Relaxed crystal structures

TlYTe2 (I4/mcm), relaxed in r2SCAN:
{"group": "I4/mcm", "cell": {"a": 8.564, "c": 7.877}, "sites": [["Tl", "4a", 0, 0, 0.25], ["Y", "4b", 0, 0.5, 0.25], ["Te", "8h", 0.1846, 0.6846, 0]]}

TlSnTe2 (I-42m), relaxed in r2SCAN:
{"group": "I-42m", "cell": {"a": 8.555, "c": 7.641}, "sites": [["Tl", "4c", 0, 0.5, 0], ["Sn", "2a", 0, 0, 0], ["Sn", "2b", 0, 0, 0.5], ["Te", "8i", 0.185, 0.185, 0.2204]]}
